Relaxed structures: amorphous B37Si27Ba18P18 oxide

A learned potential made each cell by melting and quenching, and DFT then relaxed it at 0 K.

A cell of the glass, with its volume free (B13Ba7O64P7Si10), relaxed in r2SCAN+rVV10:
101
Lattice="11.2356 0 0 0 11.2356 0 0 0 11.2356" pbc="T T T"
O 5.837 2.77 0.041
O 3.28 2.187 0.116
O 8.894 4.594 0.185
O 10.468 7.921 0.167
O 8.368 1.081 0.267
O 5.584 10.967 0.286
O 4.238 8.954 0.422
O 11.233 4.318 0.619
Si 2.486 0.893 0.72
Si 0.602 7.318 0.874
B 5.062 9.903 1.003
O 10.716 10.31 1.27
O 1.173 1.484 1.463
P 5.91 2.945 1.625
P 8.471 4.473 1.652
O 3.338 0.054 1.818
O 7.506 3.296 1.798
O 1.169 8.618 1.787
Ba 3.462 5.992 1.861
O 5.129 4.142 2.01
O 7.703 5.744 2.05
O 0.182 6.322 2.078
O 5.726 9.627 2.156
O 5.732 1.672 2.344
Si 0.063 4.707 2.288
O 1.496 3.873 2.501
O 7.331 8.039 2.499
P 0.209 9.624 2.528
Ba 7.837 0.038 2.635
O 9.673 4.222 2.563
B 5.957 8.303 2.577
B 8.021 6.907 2.787
Si 1.444 2.271 2.873
O 5.013 7.507 3.005
O 10.262 8.824 3.122
B 3.41 0.421 3.194
O 0.896 10.526 3.444
O 2.821 1.705 3.494
O 9.049 6.865 3.637
O 0.163 2.221 3.85
O 3.995 10.937 4.108
O 0.151 5.066 4.153
B 9.709 7.989 4.184
O 2.088 6.77 4.3
O 7.549 2.057 4.417
O 9.448 0.444 4.821
P 0.807 6.24 4.82
O 6.829 10.179 5.037
O 10.872 7.425 5.068
O 8.967 8.818 5.113
B 11.022 2.203 5.152
O 6.69 7.661 5.292
Ba 4.117 8.612 5.279
P 8.641 1.628 5.352
O 9.773 2.779 5.495
P 7.445 8.909 5.548
Ba 5.301 1.277 5.794
O 0.555 1.646 6.142
O 0.761 6.116 6.399
B 10.756 6.879 6.531
O 8.155 1.384 6.774
B 1.664 2.27 6.815
O 9.536 6.147 6.886
O 2.762 1.407 6.959
O 3.762 10.492 6.993
O 7.661 9.071 7.138
Ba 10.221 10.682 7.127
O 1.652 3.506 7.21
B 2.781 0.064 7.296
O 5.869 3.371 7.337
O 10.619 7.875 7.602
O 4.349 5.785 7.805
B 9.433 7.153 7.843
Ba 8.496 3.73 8.05
O 6.028 7.582 8.005
B 7.283 7.982 7.964
O 1.628 10.885 8.077
Si 5.158 4.419 8.261
O 8.367 7.404 8.631
B 5.348 6.527 8.723
Ba 1.764 5.294 8.925
O 6.221 5.382 9.091
O 9.57 0.885 9.254
O 5.141 9.704 9.329
O 7.225 0.107 9.45
O 4.843 1.15 9.435
O 4.151 3.699 9.401
O 2.646 8.878 9.496
Si 1.705 10.19 9.534
O 10.44 4.641 9.601
O 4.6 7.098 9.846
O 0.169 9.813 9.88
Si 5.689 11.089 9.914
Si 4.153 8.618 10.055
P 8.579 0.351 10.232
Si 4.511 2.452 10.352
O 8.934 10.038 10.594
O 2.206 11.179 10.693
B 10.283 4.508 10.898
Si 10.382 9.506 11.088
O 1.736 6.741 11.2

A cell of the glass, with its volume free (B14Ba6O62P6Si10), relaxed in r2SCAN+rVV10:
98
Lattice="11.2097 0 0 0 11.2097 0 0 0 11.2097" pbc="T T T"
B 2.768 0.865 0.139
B 8.318 5.703 0.239
O 4.427 9.697 0.165
Ba 6.073 2.255 0.252
O 9.575 2.05 0.443
O 8.868 4.455 0.355
O 2.074 4.955 0.553
O 0.5 7.688 0.596
Si 10.143 3.54 0.736
O 1.449 0.903 0.82
O 8.863 6.764 0.878
O 8.294 0.219 0.98
O 5.112 4.47 1.05
O 3.855 0.633 1.081
B 9.513 0.871 1.095
O 5.601 6.859 1.203
B 4.514 10.576 1.335
B 0.631 11.178 1.326
B 0.146 8.733 1.41
O 7.754 9.029 1.424
O 0.959 9.849 1.389
O 6.039 10.881 1.501
B 5.143 5.601 1.722
O 10.542 0.305 1.78
P 7.443 10.468 1.909
O 10.851 3.72 2.141
Si 8.795 7.854 2.094
O 10.233 8.65 2.159
Ba 2.799 3.202 2.436
O 4.079 9.906 2.535
O 5.356 2.102 2.844
O 7.877 2.292 2.958
O 4.765 5.744 3.053
B 11.153 4.224 3.442
O 8.236 7.34 3.45
O 7.77 10.6 3.356
P 6.55 2.521 3.632
O 1.083 4.724 3.805
O 2.764 0.623 4.023
Si 3.638 10.481 3.953
O 6.486 4.002 4.098
Ba 5.986 8.081 4.124
O 9.991 4.105 4.282
O 0.539 1.932 4.402
Si 5.077 4.854 4.415
Ba 9.395 1.082 4.671
O 3.919 3.814 4.713
O 2.766 9.286 4.685
O 4.991 10.692 4.843
O 6.593 1.69 5.014
Si 1.617 1.072 5.121
O 5.382 5.976 5.499
O 10.279 6.213 5.521
O 0.342 8.356 5.472
O 0.919 10.876 5.677
Si 5.762 0.53 5.822
P 10.011 4.582 5.769
Si 1.585 9.408 5.789
O 8.637 4.429 6.32
O 2.364 1.715 6.431
P 11.006 7.237 6.415
Ba 2.421 4.711 6.492
O 11.11 4.022 6.586
O 6.917 10.955 6.618
O 6.644 8.545 6.715
O 4.685 1.208 6.805
B 3.488 1.691 7.222
O 9.826 7.894 7.234
O 0.85 6.7 7.282
O 2.179 9.163 7.256
B 6.954 9.699 7.282
Ba 6.957 5.95 7.385
O 3.599 7.017 7.929
O 4.64 4.894 8.205
Si 3.005 8.429 8.439
O 3.393 2.239 8.462
B 9.735 8.007 8.621
O 7.417 9.808 8.605
B 4.31 6.052 8.71
O 4.168 9.497 8.876
O 8.518 7.8 9.174
O 2.076 3.954 9.391
O 10.803 8.262 9.39
B 7.455 8.678 9.362
B 2.822 2.757 9.57
O 5.315 0.31 9.811
O 2.132 8.205 9.769
O 0.715 5.94 9.878
O 4.706 6.532 9.948
P 4.255 10.518 10.059
Si 0.766 7.539 10.239
O 6.507 8.31 10.245
O 2.816 11.135 10.202
P 1.293 4.666 10.561
O 7.216 5.798 10.619
O 2.947 2.262 10.818
O 0.051 3.754 10.757
Si 5.98 6.883 10.845

A cell of the glass, with its volume free (B13Ba7O64P7Si10), relaxed in r2SCAN+rVV10:
101
Lattice="11.1069 0 0 0 11.1069 0 0 0 11.1069" pbc="T T T"
O 1.878 8.277 0.026
O 5.552 7.627 0.099
O 0.784 10.416 0.225
Si 8.545 1.385 0.279
O 9.231 5.248 0.269
O 7.896 7.191 0.28
O 4.316 10.459 0.313
O 5.764 2.215 0.379
O 9.935 0.581 0.464
O 8.809 2.942 0.537
O 2.49 4.652 0.589
B 0.905 9.091 0.572
B 8.403 4.227 0.719
B 8.91 6.465 0.874
B 6.69 7.406 0.963
Ba 0.908 2.473 1.231
O 7.515 0.764 1.404
O 7.285 4.621 1.413
O 11.077 8.548 1.374
P 6.167 1.565 1.636
B 4.577 10.528 1.569
B 11.007 7.27 1.949
Ba 3.572 6.69 1.957
O 9.616 6.869 1.968
O 6.478 7.334 2.244
O 5.19 0.563 2.257
O 0.889 6.586 2.447
O 4.434 9.548 2.56
Si 6.364 4.212 2.69
O 6.486 2.554 2.789
O 10.078 3.77 2.893
O 4.906 4.714 2.907
O 9.941 1.393 3.141
O 1.987 0.947 3.211
B 9.627 2.719 3.508
O 0.117 10.113 3.813
O 7.334 4.704 3.973
Si 5.069 9.799 4.042
O 6.715 9.848 4.119
Si 10.415 0.324 4.275
O 1.695 3.201 4.271
Ba 8.108 7.4 4.267
O 2.191 8.59 4.33
P 1.765 1.7 4.476
O 8.812 2.78 4.697
Ba 0.26 5.294 4.671
O 4.682 8.297 4.688
O 3.166 6.367 4.809
Si 0.633 9.003 4.881
O 4.398 10.901 4.947
O 10.73 7.806 5.032
O 9.102 10.783 4.977
P 3.278 7.805 5.126
O 0.379 1.223 5.169
P 7.895 3.922 5.218
O 6.874 1.055 5.299
Si 7.512 10.729 5.289
O 2.831 1.511 5.587
Ba 3.903 4.034 5.75
O 6.665 3.324 5.906
B 3.971 0.64 6.021
O 8.685 4.941 5.983
O 1.055 9.747 6.3
B 6.367 1.81 6.374
O 4.95 1.585 6.578
O 3.131 8.22 6.612
O 7.289 9.949 6.676
O 1.688 5.187 6.836
O 7.658 7.587 6.784
O 3.425 10.89 7.134
B 7.862 8.813 7.229
Si 2.415 9.648 7.17
O 7.077 1.682 7.629
O 9.329 0.242 7.982
O 5.059 4.229 8.076
O 8.795 9.006 8.277
Si 8.463 1.556 8.415
O 9.367 2.904 8.37
Si 1.346 5.245 8.364
Ba 8.753 6.004 8.501
O 11.013 4.542 8.706
O 2.113 9.292 8.716
B 9.403 10.165 8.672
B 10.603 3.199 9.032
O 5.877 6.417 9.045
O 1.223 6.782 9.002
O 5.634 8.941 8.999
O 2.566 4.542 9.188
P 5.684 4.79 9.285
Ba 4.904 0.734 9.358
O 3.717 7.356 9.633
Si 2.188 7.938 9.585
O 7.047 4.36 9.679
P 5.234 7.712 9.685
O 10.153 10.054 9.813
O 7.933 1.143 9.92
O 0.11 2.423 9.869
O 3.24 2.548 10.494
P 3.176 4.03 10.517
O 4.658 4.728 10.505
B 10.643 10.763 10.861

A cell of the glass, with its volume free (B14Ba6O62P6Si10), relaxed in r2SCAN+rVV10:
98
Lattice="11.0499 0 0 0 11.0499 0 0 0 11.0499" pbc="T T T"
B 3.582 3.006 0.018
O 9.303 1.225 0.08
O 1.026 9.222 0.087
Ba 9.562 5.572 0.49
O 7.855 7.975 0.632
P 1.253 10.686 0.564
O 8.989 10.001 0.689
O 5.481 7.08 0.834
B 9.567 0.233 1.13
O 7.628 3.029 1.2
B 7.973 9.276 1.17
O 11.048 0.09 1.317
O 3.132 3.207 1.312
O 2.404 10.643 1.658
O 7 9.65 2.041
O 5.313 3.718 2.129
O 6.017 1.128 2.165
B 3.296 9.762 2.21
Si 6.517 2.65 2.3
B 3.954 3.628 2.296
O 9.025 0.607 2.427
O 2.97 8.448 2.435
O 4.533 10.13 2.615
Si 6.034 10.695 2.79
O 10.556 2.63 2.88
O 8.51 5.994 2.854
B 1.791 7.955 2.983
O 0.726 8.79 3.16
Ba 4.86 6.614 3.273
O 1.881 6.664 3.349
O 3.474 4.18 3.446
O 0.367 4.83 3.351
Si 9.999 1.228 3.548
B 0.39 3.476 3.494
O 7.13 2.852 3.751
O 11.004 0.117 4.158
B 1.046 5.829 4.216
O 1.333 2.842 4.287
P 8.235 5.731 4.292
O 6.524 10.685 4.351
Si 0.405 9.663 4.509
O 6.804 5.559 4.7
Si 2.568 3.781 4.757
O 8.985 4.42 4.812
O 9.2 1.756 4.887
Si 8.182 2.997 4.939
O 0.106 6.627 5.012
O 4.896 1.133 5.113
B 10.099 7.462 5.069
O 1.942 5.187 5.242
O 8.812 6.914 5.185
O 10.196 8.824 5.183
B 6.03 0.433 5.338
O 1.696 9.656 5.427
B 3.704 1.523 5.665
O 3.525 2.895 5.681
O 5.239 7.395 5.774
O 4.05 9.634 5.842
O 2.751 0.669 6.066
O 7.29 3.009 6.289
B 2.707 10.259 6.265
O 6.747 0.68 6.509
P 4.515 8.382 6.611
B 6.754 1.987 7.027
O 3.313 7.773 7.356
Ba 6.583 5.468 7.492
O 2.489 10.028 7.669
O 2.037 3.586 7.783
O 9.113 4.579 7.818
Ba 0.652 5.778 7.762
O 5.518 8.879 7.754
Ba 0.962 1.132 8.238
O 9.404 2.027 8.169
O 6.273 2.315 8.226
O 4.333 4.589 8.228
B 2.627 8.752 8.343
O 3.892 2.071 8.503
P 3.329 3.533 8.544
P 9.498 3.439 8.747
O 1.435 8.101 8.732
Ba 8.305 10.581 8.83
O 10.598 9.921 9.049
Si 4.973 9.463 9.227
O 5.148 11.042 9.172
Si 5.348 1.593 9.44
O 10.817 3.753 9.426
O 3.531 8.889 9.514
Si 0.248 8.646 9.732
O 8.411 3.481 9.949
O 7 6.529 9.89
O 10.472 7.312 10.03
O 2.9 3.684 10.093
O 6.139 8.909 10.249
O 6.857 1.309 10.308
O 1.721 0.576 10.569
O 4.699 2.274 10.818
Si 8.043 2.201 10.919
P 6.535 7.5 10.927

A cell of the glass, with its volume free (B13Ba7O62P7Si9), relaxed in r2SCAN+rVV10:
98
Lattice="11.1366 0 0 0 11.1366 0 0 0 11.1366" pbc="T T T"
B 2.36 2.558 0.061
Si 11.075 6.252 0.126
P 8.331 4.855 0.417
Si 1.489 0.389 0.484
P 3.029 8.667 0.452
O 2.309 9.983 0.493
O 8.064 10.435 0.523
O 1.129 2.063 0.59
O 8.773 3.478 0.805
O 3.223 3.285 0.984
O 4.498 8.91 0.955
O 2.32 7.608 1.24
O 7.926 5.664 1.73
O 0.12 6.572 1.695
O 0.911 0.152 2.039
P 7.844 10.57 1.985
Si 5.008 9.578 2.369
O 6.611 9.649 2.4
O 4.434 11.092 2.441
Ba 10.589 2.581 2.459
P 2.945 3.459 2.523
O 7.728 0.813 2.565
Si 1.244 7.257 2.687
O 1.619 4.08 2.825
O 8.994 9.823 2.797
O 2.773 1.927 3.012
B 8.649 5.536 2.958
O 0.976 8.838 2.983
Ba 6.608 3.123 3.122
O 4.183 3.979 3.172
Si 1.057 10.374 3.349
O 8.999 4.393 3.477
O 2.574 6.699 3.477
Si 3.559 0.665 3.603
O 8.858 6.784 3.587
O 4.404 8.709 3.551
O 0.199 6.789 4.129
O 2.437 10.749 4.131
Si 9.5 9.998 4.332
O 10.937 10.747 4.321
Si 3.691 7.494 4.363
O 4.956 6.464 4.605
O 4.654 1.138 4.73
P 9.927 7.023 4.695
O 9.717 8.542 5.008
O 9.54 2.092 5.077
O 0.715 2.226 5.346
O 8.48 10.841 5.254
O 6.349 4.56 5.354
O 3.006 7.907 5.72
O 7.007 1.883 5.773
B 10.593 2.655 5.753
P 5.355 5.57 5.816
Si 8.442 1.192 5.888
B 4.196 1.687 5.91
O 9.79 6.272 5.969
O 2.84 1.5 6.09
B 1.744 2.28 6.286
Ba 1.578 5.746 6.306
O 4.176 5.109 6.615
O 4.952 2.293 6.843
B 6.344 2.603 6.804
O 10.427 3.465 6.825
O 6.232 6.589 6.761
O 5.73 9.132 7.086
O 1.598 3.045 7.379
O 8.816 1.115 7.459
Ba 2.958 9.602 7.541
O 6.905 3.274 7.783
P 5.949 7.819 7.772
B 0.224 3.064 7.929
Ba 8.521 5.294 8.063
B 9.932 0.891 8.248
O 1.251 7.273 8.226
O 11.004 1.698 8.354
O 4.557 7.441 8.421
O 7.088 7.763 8.74
O 0.146 4.066 8.95
O 9.863 10.826 8.914
O 0.591 9.399 8.983
B 0.654 7.993 9.148
Ba 6.877 10.709 9.378
O 4.202 10.791 9.436
Ba 4.924 3.864 9.49
B 11.011 10.398 9.584
B 4.075 7.126 9.726
B 1.11 4.133 9.932
O 2.195 3.291 9.966
O 3.203 8.226 10.124
B 4.224 0.717 10.25
O 0.06 7.556 10.329
O 4.298 6.092 10.43
O 5.285 1.494 10.49
O 7.258 4.925 10.518
O 0.254 11.077 10.66
O 2.929 1.117 10.915
O 0.977 5.074 10.907
O 9.548 5.702 10.97

A cell of the glass, with its volume free (B14Ba6O62P6Si10), relaxed in r2SCAN+rVV10:
98
Lattice="11.2837 0 0 0 11.2837 0 0 0 11.2837" pbc="T T T"
Si 1.294 5.178 0.047
Ba 9.602 3.034 0.151
O 1.932 8.302 0.158
B 9.113 9.433 0.176
O 10.494 0.617 0.315
O 6.584 8.283 0.333
O 2.009 3.768 0.464
O 6.554 2.867 0.733
P 5.711 4.231 0.811
Ba 3.28 10.628 0.876
B 0.29 0.373 1.01
O 6.728 5.363 1.042
B 1.371 7.546 1.134
O 1.39 1.241 1.166
O 5.94 10.24 1.218
O 1.694 6.233 1.291
O 9.696 9.397 1.417
B 6.353 1.815 1.641
P 5.751 8.714 1.588
O 0.573 10.407 1.635
Si 1.509 2.789 1.671
O 4.36 8.248 1.655
B 11.046 9.319 1.651
B 7.85 5.331 1.928
O 0.349 8.079 1.925
O 5.041 1.581 2.023
O 8.588 4.286 2.136
O 7.415 1.205 2.193
O 4.948 4.131 2.185
O 0.2 3.264 2.415
O 8.158 6.566 2.493
O 2.737 2.758 2.777
Si 4.318 2.779 2.885
O 6.522 8.54 2.93
Ba 10.711 5.646 3.03
O 3.432 10.328 3.547
Si 7.514 7.483 3.651
Si 7.736 0.942 3.781
O 8.551 10.852 3.965
O 8.662 2.151 4.268
O 8.779 8.26 4.307
O 4.726 2.664 4.428
O 1.525 0.435 4.45
O 6.377 0.939 4.665
O 6.721 6.667 4.747
P 2.487 10.607 4.656
O 1.69 9.248 5.043
Si 9.049 9.707 4.976
Ba 0.754 2.749 5.133
O 9.881 4.3 5.107
B 5.367 1.698 5.175
O 10.649 9.797 5.233
Si 8.612 3.402 5.309
O 7.178 4.163 5.31
O 1.032 5.637 5.348
B 0.439 8.996 5.486
Si 6.745 5.608 5.998
O 3.278 10.768 6.028
O 0.205 7.84 6.237
O 8.188 9.878 6.345
O 4.907 1.499 6.443
P 0.643 6.373 6.562
O 8.694 2.579 6.776
O 5.409 5.611 6.791
O 8.076 6.076 6.899
Si 4.081 0.297 7.168
O 0.811 1.014 7.193
O 2.104 3.136 7.407
O 10.713 5.825 7.353
O 1.774 6.337 7.636
B 8.138 9.324 7.588
O 5.08 10.571 7.908
Si 9.197 5.731 7.977
P 1.709 1.842 8.112
O 9.316 8.85 8.142
P 8.207 2.904 8.231
O 3.118 1.016 8.267
O 6.759 3.201 8.31
Ba 4.312 4.152 8.363
O 7.039 9.3 8.369
O 9.037 4.241 8.618
B 5.958 10.041 8.801
B 1.603 6.658 9.008
O 8.748 1.847 9.148
Ba 10.631 11.268 9.058
O 9.183 6.755 9.242
O 1.121 7.901 9.239
B 9.392 8.086 9.311
O 1.128 1.978 9.486
O 1.988 5.715 9.909
O 1.486 10.138 10.036
O 5.781 10.186 10.138
B 1.485 8.849 10.222
O 9.776 8.687 10.48
O 4.869 4.434 10.922
O 8.021 10.154 11.109
B 6.664 9.774 11.208
O 11.007 5.141 11.281
